Relaxed structures from a DFT study of Mo on Si's site in SiC (P63mc)

They can include metastable forms and reference structures, such as a clean host or a free molecule. Learned potentials proposed many of the starting structures, and made any amorphous part.

A periodic cell (C48MoSi47, charge +2), relaxed in r2SCAN:
96
Lattice="0 0 10.0772 9.2335 5.3309 0 0 10.6619 0" pbc="T T T"
C 1.586 2.692 1.864
C 4.618 2.667 1.883
C 0 5.337 1.885
C 3.082 5.331 1.883
C 6.151 5.327 1.888
C 1.54 7.992 1.882
C 4.607 7.997 1.884
C 7.636 8.032 1.869
C 0.002 10.596 1.867
C 3.083 10.658 1.884
C 6.152 10.667 1.882
C 7.692 13.318 1.885
Si 4.609 4.438 2.525
Si 1.542 4.491 2.534
Si 3.077 7.107 2.524
Si 6.104 7.087 2.535
Mo 9.226 7.104 2.519
Si 1.582 9.74 2.534
Si 4.622 9.768 2.523
Si 7.687 9.828 2.534
Si 3.122 12.416 2.534
Si 6.155 12.438 2.524
Si 9.232 12.445 2.524
Si 7.651 15.071 2.535
C 1.54 4.448 4.416
C 4.616 4.442 4.413
C 3.076 7.107 4.412
C 6.146 7.106 4.418
C 1.544 9.767 4.416
C 4.616 9.772 4.414
C 7.691 9.781 4.417
C 3.083 12.436 4.415
C 6.154 12.438 4.412
C 9.232 12.439 4.414
C 7.689 15.097 4.417
C 9.232 7.107 4.455
Si 0 5.338 5.048
Si 3.087 5.337 5.046
Si 6.149 5.326 5.049
Si 1.54 7.984 5.046
Si 4.605 8 5.046
Si 3.084 10.657 5.048
Si 6.146 10.669 5.046
Si 4.626 13.332 5.046
Si 7.692 13.314 5.047
Si 1.59 2.694 5.057
Si 7.642 8.027 5.057
Si 0 10.601 5.056
C 1.54 2.666 6.929
C 0 5.335 6.928
C 3.079 5.333 6.928
C 6.154 5.329 6.929
C 1.54 7.995 6.928
C 4.615 7.996 6.928
C 7.694 7.997 6.929
C 0.001 10.66 6.929
C 3.081 10.659 6.927
C 6.155 10.664 6.928
C 4.619 13.326 6.928
C 7.693 13.325 6.929
Si 0.002 3.563 7.546
Si 7.688 6.215 7.547
Si 1.548 11.546 7.545
Si 3.09 3.561 7.553
Si 1.541 6.22 7.559
Si 4.617 6.22 7.56
Si 0.001 8.872 7.552
Si 3.078 8.883 7.559
Si 6.146 8.891 7.552
Si 4.618 11.551 7.559
Si 7.694 11.55 7.559
Si 6.157 14.214 7.56
C 0.002 3.559 9.445
C 7.693 6.218 9.446
C 1.545 11.549 9.444
C 3.086 3.558 9.45
C 6.158 3.554 9.454
C 1.54 6.22 9.453
C 4.619 6.22 9.454
C 0.001 8.879 9.45
C 3.079 8.886 9.452
C 6.151 8.889 9.45
C 7.696 11.55 9.453
C 4.618 11.551 9.453
Si 1.545 2.668 10.016
Si 7.69 8.001 10.017
Si 0.002 10.655 10.017
Si 0.001 5.339 10.07
Si 3.079 5.336 10.07
Si 6.149 5.327 10.071
Si 1.544 7.994 10.07
Si 4.611 7.994 10.071
Si 3.086 10.658 10.069
Si 6.156 10.668 10.07
Si 4.621 13.325 10.07
Si 7.69 13.323 10.071

A periodic cell (C48MoSi47, atomic moments summing to 1.7 μB), relaxed in r2SCAN:
96
Lattice="0 0 10.0772 9.2335 5.3309 0 0 10.6619 0" pbc="T T T"
Si 0.001 5.327 0.001
Si 6.157 5.331 0.001
Si 3.075 10.665 0
C 1.657 2.734 1.841
C 7.569 8.066 1.838
C 9.231 15.851 1.838
C -0.001 5.327 1.889
C 3.097 5.346 1.885
C 6.159 5.332 1.891
C 1.544 7.971 1.884
C 4.591 8.003 1.884
C 3.075 10.663 1.888
C 6.136 10.679 1.883
C 4.639 13.336 1.884
C 7.689 13.301 1.884
Si 4.62 4.444 2.519
Si 1.56 4.471 2.518
Si 3.076 7.108 2.519
Si 6.117 7.113 2.518
Mo 9.231 7.107 2.525
Si 1.552 9.738 2.516
Si 4.61 9.774 2.517
Si 7.669 9.802 2.517
Si 3.113 12.443 2.517
Si 6.155 12.437 2.519
Si 9.231 12.433 2.518
Si 7.68 15.068 2.519
C 3.08 1.78 4.413
C 1.542 4.443 4.414
C 4.617 4.442 4.413
C -0.001 7.105 4.412
C 3.076 7.108 4.411
C 6.15 7.11 4.415
C 1.538 9.769 4.412
C 4.614 9.774 4.411
C 7.69 9.775 4.413
C 6.155 12.437 4.411
C 7.694 15.099 4.415
C 9.231 7.107 4.572
Si 0 5.329 5.037
Si 3.082 5.334 5.037
Si 6.156 5.331 5.038
Si 1.539 7.992 5.037
Si 4.612 7.998 5.037
Si 3.077 10.662 5.037
Si 6.152 10.663 5.037
Si 4.622 13.328 5.037
Si 7.694 13.322 5.037
Si 1.553 2.673 5.067
Si 7.679 8.005 5.067
Si 0.001 10.644 5.067
C 1.552 2.673 6.95
C 0.001 5.328 6.924
C 3.082 5.334 6.923
C 6.157 5.331 6.925
C 1.54 7.991 6.922
C 4.611 7.998 6.923
C 7.681 8.003 6.95
C 0 10.647 6.949
C 3.076 10.664 6.924
C 6.152 10.664 6.922
C 4.623 13.329 6.923
C 7.695 13.321 6.923
Si 0 3.555 7.56
Si 3.093 3.562 7.556
Si 1.542 6.216 7.555
Si 4.62 6.223 7.555
Si 7.693 6.218 7.562
Si 0.001 8.869 7.556
Si 3.074 8.886 7.554
Si 6.142 8.893 7.556
Si 1.541 11.549 7.56
Si 7.694 11.546 7.554
Si 4.616 11.553 7.554
Si 6.162 14.215 7.555
C 3.1 3.566 9.438
C 1.542 6.213 9.45
C 0.001 8.86 9.439
C 3.071 8.888 9.449
C 6.134 8.897 9.439
C 7.695 11.542 9.45
C 4.613 11.556 9.449
C 1.539 0.89 9.453
C 0.001 3.553 9.454
C 4.622 6.225 9.45
C 7.695 6.219 9.455
C 6.164 14.217 9.451
Si 1.56 2.678 10.049
Si 7.672 8.009 10.048
Si 0 10.637 10.048
Si 4.624 2.669 10.074
Si 3.085 5.335 10.075
Si 1.539 7.987 10.074
Si 4.607 8.001 10.074
Si 6.148 10.666 10.074
Si 7.695 13.316 10.074

A periodic cell (C48MoSi47, charge -2), relaxed in r2SCAN:
96
Lattice="0 0 10.0772 9.2335 5.3309 0 0 10.6619 0" pbc="T T T"
Si 3.086 5.327 0.002
Si 6.163 5.33 0
Si 1.533 7.977 -0.001
Si 4.606 7.998 0.001
Si 9.229 10.64 0
Si 3.062 10.66 0
Si 6.141 10.656 0
Si 4.623 13.326 0.001
Si 7.695 13.308 0
C 1.661 2.732 1.835
C 7.583 8.035 1.826
C 9.215 15.858 1.827
C 3.103 5.345 1.885
C 6.155 5.324 1.884
C 1.545 7.956 1.883
C 4.587 7.999 1.884
C 9.23 10.649 1.883
C 3.07 10.655 1.883
C 6.131 10.674 1.884
C 4.65 13.33 1.885
C 7.689 13.288 1.884
Si 1.556 4.449 2.494
Si 4.624 4.44 2.509
Si 3.077 7.103 2.514
Si 6.141 7.115 2.494
Si 1.525 9.748 2.495
Si 4.603 9.77 2.509
Si 7.672 9.758 2.496
Si 3.099 12.441 2.495
Si 6.157 12.428 2.514
Si 9.23 12.418 2.509
Si 7.694 15.075 2.492
Mo 0.029 1.774 2.666
C 1.547 4.437 4.404
C 4.623 4.44 4.406
C 0.002 7.096 4.406
C 3.081 7.102 4.407
C 6.158 7.109 4.403
C 1.539 9.761 4.401
C 4.614 9.77 4.406
C 7.689 9.767 4.402
C 3.084 12.437 4.404
C 6.159 12.434 4.408
C 7.702 15.096 4.403
C 0.007 1.776 4.697
Si 0.001 5.312 5.024
Si 3.083 5.325 5.025
Si 6.17 5.333 5.024
Si 1.542 7.989 5.023
Si 4.62 7.991 5.025
Si 3.07 10.661 5.025
Si 6.157 10.656 5.023
Si 4.622 13.324 5.025
Si 7.698 13.322 5.024
Si 1.547 2.662 5.075
Si 7.705 7.991 5.057
Si 0.008 10.662 5.058
C 3.085 5.327 6.916
C 6.157 5.325 6.915
C 1.539 7.981 6.913
C 4.609 7.992 6.915
C 3.074 10.655 6.917
C 6.148 10.659 6.914
C 9.232 10.652 6.916
C 4.623 13.325 6.915
C 7.693 13.313 6.915
C 1.565 2.674 6.962
C 7.667 8.006 6.955
C 0 10.623 6.955
Si 1.54 6.205 7.549
Si 4.622 6.218 7.548
Si 3.071 8.879 7.549
Si 4.612 11.548 7.549
Si 7.692 11.537 7.549
Si 6.164 14.211 7.547
Si 3.094 3.556 7.564
Si 7.697 6.215 7.551
Si 0.001 8.858 7.561
Si 6.138 8.889 7.561
Si 9.231 8.875 7.555
Si 1.536 11.543 7.556
C 3.102 3.561 9.442
C 1.541 6.2 9.445
C 4.621 6.22 9.445
C 7.692 6.212 9.44
C 3.064 8.88 9.445
C 6.123 8.896 9.436
C 9.229 8.873 9.448
C 1.531 11.543 9.45
C 7.689 11.531 9.445
C 4.606 11.552 9.445
C 6.164 14.21 9.445
C 9.232 14.173 9.437
Si 1.552 2.669 10.071
Si 7.668 7.995 10.069
Si 9.222 15.961 10.067

A periodic cell (C48MoSi47, charge -2, atomic moments summing to 1.5 μB), relaxed in r2SCAN:
96
Lattice="0 0 10.0772 9.2335 5.3309 0 0 10.6619 0" pbc="T T T"
Si 4.627 2.672 0.002
Si 0.002 5.321 0.003
Si 3.089 5.336 0.002
Si 6.164 5.336 0.003
Si 1.54 7.988 0.001
Si 4.619 8.006 0.003
Si 7.686 7.984 -0.001
Si 3.07 10.668 0.003
Si 6.149 10.667 0.001
Si 7.704 13.324 0.003
C 1.692 2.753 1.835
C 7.566 8.039 1.824
C 9.206 15.861 1.824
C 6.151 5.327 1.889
C 3.097 5.356 1.884
C 1.542 7.969 1.885
C 4.588 8.011 1.887
C 3.069 10.665 1.89
C 6.135 10.678 1.886
C 9.232 10.652 1.89
C 4.649 13.331 1.884
C 7.693 13.296 1.887
Si 4.614 4.44 2.511
Si 1.564 4.458 2.514
Si 3.075 7.114 2.51
Si 6.129 7.115 2.495
Si 1.522 9.752 2.508
Si 4.603 9.776 2.513
Si 7.668 9.768 2.507
Si 6.159 12.434 2.51
Si 9.229 12.425 2.513
Si 3.104 12.453 2.514
Si 7.687 15.078 2.495
Mo 0.044 1.802 2.589
C 3.075 1.777 4.414
C 1.538 4.44 4.414
C 4.613 4.44 4.408
C 3.078 7.105 4.407
C 6.15 7.109 4.404
C 1.531 9.765 4.41
C 4.608 9.776 4.409
C 7.684 9.771 4.409
C 6.154 12.44 4.407
C 9.231 12.43 4.409
C 7.692 15.1 4.405
C 9.228 7.105 4.652
Si 4.615 2.666 5.033
Si 3.078 5.329 5.033
Si 6.158 5.332 5.026
Si 1.538 7.99 5.027
Si 4.616 7.997 5.026
Si 3.066 10.664 5.03
Si 6.15 10.664 5.027
Si 9.23 10.651 5.03
Si 7.694 13.327 5.026
Si 1.538 2.664 5.064
Si 7.687 7.996 5.069
Si 9.229 15.987 5.069
C 3.084 5.336 6.921
C 6.153 5.329 6.915
C 1.541 7.986 6.917
C 4.611 7.999 6.918
C 3.074 10.66 6.92
C 6.148 10.668 6.916
C 9.23 10.659 6.919
C 4.624 13.329 6.921
C 7.694 13.321 6.918
C 1.562 2.678 6.959
C 7.672 8.009 6.955
C 0 10.636 6.955
Si 1.539 0.889 7.565
Si 0.001 3.553 7.565
Si 3.096 3.564 7.564
Si 1.54 6.212 7.554
Si 4.622 6.225 7.555
Si 7.692 6.218 7.556
Si 0.005 8.865 7.564
Si 3.074 8.886 7.556
Si 6.142 8.899 7.564
Si 7.693 11.546 7.556
Si 4.611 11.554 7.554
Si 6.163 14.218 7.555
C 3.106 3.57 9.44
C 1.546 6.212 9.448
C 7.688 6.215 9.436
C 0.01 8.863 9.438
C 3.075 8.889 9.45
C 6.143 8.904 9.438
C 4.614 11.559 9.448
C 6.17 14.219 9.45
C 0.002 3.556 9.451
C 4.627 6.23 9.45
C 1.541 11.55 9.452
C 7.697 11.545 9.45
Si 1.552 2.673 10.071
Si 9.219 5.329 10.076

A periodic cell (C48MoSi47, charge -4), relaxed in r2SCAN:
96
Lattice="0 0 10.0772 9.2335 5.3309 0 0 10.6619 0" pbc="T T T"
Si 3.102 5.347 0
Si 6.18 5.346 0
Si 4.627 8.013 0
Si 4.643 13.341 0
Si 7.714 13.329 0
C 1.686 2.754 1.829
C 7.574 8.028 1.811
C 9.198 15.867 1.811
C 6.149 5.327 1.882
C 3.1 5.362 1.88
C 1.542 7.969 1.88
C 4.587 8.012 1.88
C 3.068 10.665 1.878
C 6.134 10.677 1.88
C 9.231 10.652 1.878
C 4.656 13.33 1.879
C 7.694 13.293 1.881
Si 3.09 1.792 2.497
Si 1.557 4.446 2.496
Si 4.613 4.44 2.507
Si 3.074 7.115 2.506
Si 6.138 7.117 2.485
Si 1.511 9.764 2.494
Si 4.598 9.775 2.507
Si 7.673 9.75 2.493
Si 6.16 12.429 2.506
Si 9.226 12.421 2.506
Si 7.688 15.084 2.485
Mo 0.04 1.789 2.651
C 3.069 1.773 4.401
C 1.531 4.434 4.401
C 4.603 4.434 4.402
C 3.066 7.102 4.4
C 6.139 7.103 4.395
C 1.519 9.759 4.394
C 4.595 9.767 4.402
C 7.673 9.761 4.395
C 6.146 12.431 4.4
C 9.218 12.422 4.402
C 7.683 15.093 4.395
C 9.229 7.106 4.689
Si 3.068 5.326 5.028
Si 6.154 5.33 5.023
Si 1.527 7.986 5.019
Si 4.607 7.989 5.024
Si 9.225 10.636 5.026
Si 3.052 10.666 5.026
Si 6.142 10.655 5.019
Si 4.609 13.319 5.028
Si 7.684 13.322 5.024
Si 1.53 2.657 5.066
Si 9.23 5.334 5.059
Si 7.696 7.988 5.055
C 4.623 2.669 6.915
C 3.084 5.335 6.915
C 6.155 5.331 6.909
C 1.536 7.987 6.908
C 4.606 7.998 6.914
C 3.072 10.66 6.913
C 6.146 10.665 6.907
C 9.229 10.659 6.912
C 7.69 13.318 6.915
C 1.569 2.683 6.958
C 7.665 8.013 6.95
C -0.001 10.629 6.952
Si 1.538 0.893 7.548
Si 0.002 3.551 7.547
Si 6.161 3.559 7.543
Si 1.54 6.21 7.538
Si 4.624 6.222 7.542
Si 7.696 6.221 7.541
Si 3.071 8.887 7.542
Si 7.693 11.543 7.542
Si 4.61 11.555 7.538
Si 3.1 3.567 7.562
Si 0.002 8.866 7.554
Si 6.14 8.897 7.554
C 1.548 0.899 9.445
C 0.012 3.559 9.443
C 3.127 3.583 9.439
C 1.559 6.218 9.438
C 4.643 6.239 9.442
C 7.706 6.228 9.425
C 0.02 8.861 9.429
C 3.082 8.897 9.441
C 6.143 8.915 9.429
C 7.707 11.549 9.441
C 4.624 11.569 9.438
C 6.185 14.23 9.442
Si 1.57 2.687 10.072
Si 0.013 5.324 10.072
Si 1.549 7.992 10.073
Si 7.686 7.999 10.07
Si 3.076 10.678 10.072
Si 6.156 10.673 10.073
Si 9.228 15.986 10.068

A periodic cell (C48MoSi47, charge -4, atomic moments summing to 0.9 μB), relaxed in r2SCAN:
96
Lattice="0 0 10.0772 9.2335 5.3309 0 0 10.6619 0" pbc="T T T"
Si 1.543 2.67 0.012
Si 4.627 2.675 0.005
Si 0.001 5.316 0.001
Si 3.092 5.334 0.005
Si 6.168 5.339 0.004
Si 1.538 7.988 0.004
Si 4.612 8.005 0.007
Si 7.688 7.998 0.004
Si 3.065 10.671 0.001
Si 6.148 10.665 0.004
Si 7.7 13.32 0.007
Si 9.229 15.988 0.005
C 1.671 2.745 1.827
C 7.575 8.049 1.817
C 9.217 15.859 1.82
C -0.001 5.326 1.886
C 6.154 5.33 1.886
C 3.101 5.355 1.886
C 1.544 7.966 1.887
C 4.59 8.005 1.887
C 3.073 10.663 1.886
C 6.133 10.681 1.887
C 4.649 13.334 1.886
C 7.689 13.299 1.887
Si 3.084 1.795 2.497
Si 1.558 4.44 2.496
Si 4.62 4.444 2.509
Si 3.077 7.111 2.508
Si 6.158 7.122 2.501
Si 1.516 9.76 2.495
Si 4.606 9.773 2.513
Si 7.671 9.758 2.494
Si 6.157 12.436 2.507
Si 9.228 12.43 2.512
Si 7.705 15.098 2.501
Mo 0.012 1.778 2.691
C 3.08 1.781 4.405
C 1.544 4.44 4.405
C 4.619 4.443 4.409
C 3.077 7.109 4.403
C 6.148 7.112 4.408
C 1.532 9.767 4.402
C 4.609 9.774 4.409
C 7.686 9.769 4.402
C 6.158 12.438 4.403
C 9.231 12.431 4.41
C 7.694 15.096 4.409
C 0.002 1.776 4.729
Si 0.001 5.314 5.027
Si 3.078 5.333 5.027
Si 6.171 5.34 5.031
Si 1.539 7.992 5.025
Si 4.615 7.994 5.027
Si 3.064 10.671 5.027
Si 6.153 10.663 5.024
Si 4.62 13.325 5.028
Si 7.693 13.326 5.028
Si 1.538 2.662 5.074
Si 9.232 5.34 5.062
Si 7.703 7.987 5.06
C 4.623 2.669 6.916
C 3.084 5.333 6.916
C 6.153 5.33 6.917
C 1.537 7.985 6.915
C 4.604 7.999 6.919
C 3.072 10.661 6.915
C 6.145 10.665 6.914
C 9.23 10.658 6.915
C 7.69 13.315 6.92
C 1.568 2.681 6.965
C 7.661 8.017 6.958
C 0 10.622 6.96
Si 1.539 6.209 7.544
Si 7.696 6.221 7.546
Si 4.608 11.554 7.543
Si 3.098 3.565 7.571
Si 6.16 3.559 7.551
Si 4.623 6.221 7.551
Si 0.002 8.861 7.569
Si 3.067 8.89 7.551
Si 6.136 8.898 7.569
Si 9.231 8.884 7.555
Si 1.537 11.547 7.556
Si 7.694 11.538 7.55
C 1.542 0.89 9.446
C 0.003 3.557 9.444
C 3.108 3.571 9.441
C 1.547 6.21 9.443
C 4.627 6.231 9.447
C 7.693 6.22 9.434
C 0.005 8.852 9.439
C 3.069 8.89 9.447
C 6.128 8.905 9.438
C 7.695 11.541 9.447
C 4.613 11.562 9.442
C 6.171 14.219 9.448

A periodic cell (C48MoSi47, charge -3, atomic moments summing to 0.5 μB), relaxed in r2SCAN:
96
Lattice="0 0 10.0772 9.2335 5.3309 0 0 10.6619 0" pbc="T T T"
Si 1.555 2.671 0.003
Si 0.004 5.312 0.001
Si 3.093 5.332 0.004
Si 6.171 5.333 0.002
Si 1.54 7.981 0
Si 4.615 8.002 0.002
Si 3.068 10.666 0
Si 6.147 10.66 0
Si 4.631 13.329 0.003
Si 7.705 13.314 0.002
C 1.668 2.736 1.838
C 7.573 8.028 1.817
C 9.204 15.857 1.819
C 3.101 5.35 1.885
C 6.152 5.322 1.886
C 1.542 7.96 1.883
C 4.584 8.003 1.883
C 9.231 10.644 1.885
C 3.067 10.658 1.884
C 6.132 10.671 1.884
C 4.652 13.326 1.884
C 7.691 13.284 1.884
Si 3.09 1.786 2.501
Si 1.559 4.439 2.5
Si 4.617 4.435 2.51
Si 3.074 7.106 2.509
Si 6.135 7.114 2.49
Si 7.671 9.749 2.496
Si 1.515 9.754 2.497
Si 4.6 9.77 2.509
Si 6.157 12.425 2.509
Si 9.228 12.415 2.509
Si 7.692 15.071 2.49
Mo 0.021 1.774 2.668
C 1.541 4.434 4.408
C 4.616 4.434 4.406
C 3.077 7.1 4.405
C 6.152 7.103 4.401
C 1.531 9.757 4.399
C 4.606 9.769 4.406
C 7.683 9.762 4.399
C 3.079 12.434 4.407
C 6.155 12.431 4.405
C 9.231 12.421 4.406
C 7.695 15.093 4.401
C 0.008 1.774 4.705
Si 3.078 5.322 5.027
Si 6.163 5.328 5.023
Si 1.537 7.985 5.021
Si 4.617 7.989 5.023
Si 9.23 10.635 5.026
Si 3.06 10.662 5.027
Si 6.152 10.653 5.021
Si 4.617 13.319 5.027
Si 7.695 13.319 5.023
Si 1.54 2.657 5.074
Si 7.705 7.989 5.056
Si 0.006 10.662 5.059
C 3.085 5.328 6.917
C 6.154 5.323 6.912
C 1.538 7.979 6.912
C 4.609 7.992 6.914
C 3.073 10.654 6.917
C 6.147 10.659 6.912
C 9.231 10.652 6.916
C 4.624 13.324 6.917
C 7.692 13.312 6.915
C 1.569 2.676 6.965
C 7.665 8.005 6.954
C 9.232 15.953 6.955
Si 1.54 6.204 7.548
Si 4.623 6.217 7.548
Si 7.694 6.213 7.549
Si 3.072 8.88 7.548
Si 4.61 11.548 7.548
Si 7.693 11.537 7.548
Si 6.163 14.211 7.548
Si 0 3.544 7.555
Si 3.098 3.558 7.568
Si 0.002 8.858 7.56
Si 6.139 8.889 7.56
Si 1.536 11.546 7.555
C 0.003 3.548 9.447
C 3.112 3.567 9.444
C 1.549 6.205 9.444
C 4.631 6.225 9.446
C 7.696 6.214 9.433
C 0.009 8.849 9.434
C 3.072 8.885 9.444
C 6.133 8.901 9.433
C 1.54 11.548 9.448
C 7.697 11.535 9.445
C 4.614 11.556 9.444
C 6.174 14.215 9.446
Si 7.681 7.99 10.073
Si 9.224 15.975 10.072

A periodic cell (C48MoSi47, charge -3, atomic moments summing to 2.1 μB), relaxed in r2SCAN:
96
Lattice="0 0 10.0772 9.2335 5.3309 0 0 10.6619 0" pbc="T T T"
Si 0.003 5.315 0
Si 6.163 5.329 0.001
Si 9.23 5.33 0.002
Si 1.539 7.986 0
Si 4.619 7.999 0.004
Si 7.698 7.983 0.001
Si 3.07 10.662 0
Si 6.152 10.657 0
Si 7.703 13.318 0.004
C 1.721 2.764 1.815
C 7.557 8.048 1.819
C 9.216 15.838 1.821
C 0.001 5.319 1.888
C 6.151 5.32 1.883
C 3.099 5.354 1.882
C 1.545 7.961 1.884
C 4.595 7.997 1.886
C 3.076 10.657 1.887
C 6.135 10.674 1.884
C 4.653 13.322 1.882
C 7.691 13.297 1.885
Si 4.617 4.435 2.504
Si 1.567 4.45 2.508
Si 3.079 7.108 2.508
Si 6.154 7.104 2.507
Si 1.524 9.744 2.502
Si 4.608 9.764 2.511
Si 7.668 9.763 2.503
Si 3.105 12.449 2.507
Si 6.162 12.429 2.508
Si 9.227 12.425 2.51
Si 7.697 15.094 2.508
Mo 0.044 1.797 2.565
C 1.536 4.431 4.409
C 4.613 4.433 4.405
C 3.074 7.1 4.405
C 6.141 7.102 4.41
C 1.526 9.761 4.408
C 4.607 9.765 4.407
C 7.683 9.758 4.409
C 3.073 12.432 4.409
C 6.154 12.429 4.405
C 9.229 12.424 4.407
C 7.688 15.084 4.41
C 9.211 7.087 4.652
Si 3.075 5.323 5.03
Si 6.163 5.328 5.029
Si 1.535 7.985 5.026
Si 4.611 7.987 5.028
Si 9.23 10.643 5.027
Si 3.066 10.657 5.027
Si 6.149 10.653 5.026
Si 4.615 13.317 5.03
Si 7.691 13.316 5.028
Si 1.524 2.649 5.055
Si 9.213 5.324 5.069
Si 7.685 7.971 5.069
C 3.082 5.326 6.917
C 6.15 5.321 6.917
C 1.537 7.978 6.915
C 4.606 7.992 6.919
C 3.072 10.652 6.915
C 6.145 10.659 6.915
C 9.228 10.652 6.915
C 4.621 13.322 6.916
C 7.691 13.309 6.919
C 1.558 2.669 6.952
C 7.667 8.007 6.957
C 0.001 10.623 6.957
Si 1.539 6.204 7.547
Si 7.694 6.212 7.548
Si 4.609 11.547 7.547
Si 3.094 3.555 7.56
Si 4.621 6.215 7.553
Si 0.004 8.857 7.566
Si 3.069 8.88 7.554
Si 6.14 8.891 7.567
Si 9.231 8.879 7.559
Si 1.539 11.54 7.559
Si 7.692 11.534 7.554
Si 6.16 14.21 7.553
C 0.008 3.555 9.443
C 3.108 3.564 9.43
C 1.549 6.207 9.444
C 4.628 6.226 9.447
C 7.69 6.21 9.434
C 0.008 8.855 9.438
C 3.075 8.884 9.448
C 6.141 8.896 9.438
C 1.549 11.546 9.443
C 7.698 11.539 9.448
C 4.617 11.554 9.444
C 6.172 14.212 9.446
Si 1.546 2.662 10.075
Si 3.093 5.327 10.076
Si 4.627 13.332 10.076

A periodic cell (C48MoSi47, charge -1, atomic moments summing to 1 μB), relaxed in r2SCAN:
96
Lattice="0 0 10.0772 9.2335 5.3309 0 0 10.6619 0" pbc="T T T"
Si 6.161 5.33 0
Si 4.611 8 -0.001
C 1.686 2.746 1.819
C 7.587 8.043 1.837
C 9.222 15.872 1.836
C 3.102 5.348 1.881
C 6.156 5.328 1.885
C 1.547 7.963 1.882
C 4.595 8.003 1.884
C 3.073 10.658 1.884
C 6.134 10.681 1.882
C 9.232 10.654 1.884
C 4.648 13.333 1.88
C 7.694 13.299 1.884
Si 4.622 4.441 2.509
Si 1.562 4.469 2.503
Si 3.08 7.108 2.512
Si 6.137 7.112 2.498
Si 1.534 9.743 2.506
Si 4.607 9.772 2.51
Si 7.669 9.778 2.506
Si 3.117 12.439 2.503
Si 6.16 12.435 2.513
Si 9.231 12.426 2.511
Si 7.691 15.081 2.498
Mo 0.067 1.811 2.594
C 1.537 4.435 4.404
C 4.617 4.438 4.405
C 3.076 7.101 4.406
C 6.149 7.107 4.405
C 1.532 9.762 4.408
C 4.61 9.769 4.406
C 7.685 9.768 4.409
C 3.074 12.433 4.404
C 6.152 12.434 4.407
C 9.231 12.43 4.407
C 7.693 15.095 4.404
C 9.214 7.094 4.631
Si 3.079 5.326 5.027
Si 6.16 5.33 5.027
Si 1.538 7.988 5.027
Si 4.613 7.992 5.027
Si 3.07 10.655 5.028
Si 6.15 10.658 5.027
Si 9.229 10.651 5.027
Si 4.617 13.324 5.027
Si 7.692 13.321 5.026
Si 1.538 2.661 5.059
Si 7.678 7.992 5.069
Si 9.225 15.975 5.068
C 1.555 2.67 6.949
C 3.081 5.328 6.915
C 6.155 5.327 6.917
C 1.538 7.983 6.916
C 4.61 7.995 6.917
C 3.074 10.657 6.918
C 6.149 10.662 6.916
C 9.231 10.654 6.917
C 4.621 13.325 6.914
C 7.694 13.316 6.915
C 7.672 8.004 6.954
C 9.232 15.965 6.954
Si 4.619 6.22 7.549
Si 4.612 11.55 7.55
Si 6.162 14.212 7.548
Si 3.093 3.557 7.552
Si 1.54 6.209 7.551
Si 7.693 6.215 7.556
Si 0.002 8.862 7.56
Si 3.071 8.88 7.551
Si 6.14 8.892 7.56
Si 9.23 8.88 7.559
Si 1.537 11.542 7.559
Si 7.692 11.541 7.551
C 3.104 3.565 9.431
C 1.542 6.205 9.446
C 4.623 6.223 9.445
C 7.691 6.214 9.445
C 0.003 8.853 9.439
C 3.069 8.882 9.445
C 6.133 8.898 9.439
C 9.231 8.877 9.45
C 1.533 11.545 9.45
C 7.693 11.539 9.446
C 4.609 11.553 9.445
C 6.165 14.213 9.444
Si 1.56 2.673 10.044
Si 3.088 5.332 10.072
Si 1.537 7.981 10.075
Si 7.67 7.993 10.067
Si 9.23 10.649 10.075
Si 3.068 10.659 10.075
Si 6.145 10.663 10.075
Si 4.626 13.329 10.071
Si 7.697 13.315 10.076
Si 9.22 15.968 10.066

A periodic cell (C48MoSi47, charge -1, atomic moments summing to 2.1 μB), relaxed in r2SCAN:
96
Lattice="0 0 10.0772 9.2335 5.3309 0 0 10.6619 0" pbc="T T T"
Si 4.62 2.67 0
Si 0.001 5.324 0.001
Si 3.084 5.331 0
Si 6.16 5.333 0
Si 3.072 10.666 0.001
C 7.541 8.068 1.823
C 9.218 15.825 1.824
C 1.674 2.744 1.85
C 3.096 5.349 1.884
C 6.157 5.332 1.892
C 1.542 7.967 1.884
C 4.583 8.007 1.883
C 3.068 10.666 1.891
C 6.132 10.68 1.883
C 9.232 10.651 1.892
C 4.641 13.333 1.884
C 7.688 13.293 1.883
Si 3.104 1.792 2.523
Si 4.617 4.442 2.517
Si 1.566 4.457 2.523
Si 3.075 7.107 2.513
Si 6.113 7.119 2.51
Mo 9.219 7.1 2.496
Si 1.538 9.737 2.516
Si 4.605 9.775 2.515
Si 7.662 9.791 2.516
Si 6.154 12.436 2.513
Si 9.229 12.428 2.515
Si 7.682 15.062 2.511
C 3.083 1.78 4.419
C 1.544 4.445 4.419
C 4.616 4.441 4.411
C 0.001 7.104 4.411
C 3.079 7.108 4.409
C 6.155 7.109 4.411
C 1.538 9.769 4.413
C 4.614 9.775 4.411
C 7.691 9.774 4.413
C 6.157 12.44 4.409
C 7.695 15.103 4.411
C 0.014 1.784 4.595
Si 0.002 5.326 5.036
Si 3.081 5.334 5.038
Si 6.157 5.331 5.033
Si 1.541 7.993 5.033
Si 4.617 7.998 5.033
Si 3.075 10.665 5.036
Si 6.154 10.665 5.033
Si 4.621 13.328 5.038
Si 7.696 13.326 5.033
Si 1.548 2.67 5.07
Si 7.696 8.002 5.064
Si 0.006 10.66 5.064
C 0.001 5.331 6.922
C 3.084 5.336 6.924
C 6.154 5.329 6.919
C 1.542 7.99 6.92
C 4.613 7.999 6.92
C 7.68 8.006 6.949
C 0.001 10.644 6.949
C 3.078 10.662 6.922
C 6.152 10.667 6.919
C 4.624 13.33 6.924
C 7.695 13.322 6.92
C 1.561 2.678 6.957
Si 1.543 0.891 7.564
Si 0.005 3.555 7.563
Si 3.095 3.563 7.567
Si 1.542 6.215 7.557
Si 4.622 6.224 7.557
Si 7.692 6.217 7.558
Si 0.003 8.87 7.559
Si 3.076 8.887 7.556
Si 6.145 8.894 7.559
Si 7.696 11.547 7.556
Si 4.616 11.554 7.557
Si 6.162 14.216 7.557
C 0 3.56 9.449
C 3.095 3.563 9.445
C 7.686 6.214 9.438
C 0.004 8.868 9.434
C 3.073 8.887 9.45
C 6.143 8.897 9.434
C 1.545 11.547 9.45
C 1.543 6.214 9.451
C 4.622 6.226 9.452
C 7.695 11.544 9.45
C 4.614 11.556 9.451
C 6.165 14.217 9.452
Si 1.539 2.666 10.076
Si 9.226 5.332 10.066
Si 1.536 7.991 10.073
Si 4.615 8.004 10.074
Si 7.691 7.99 10.065
Si 6.149 10.662 10.073
Si 7.7 13.322 10.074
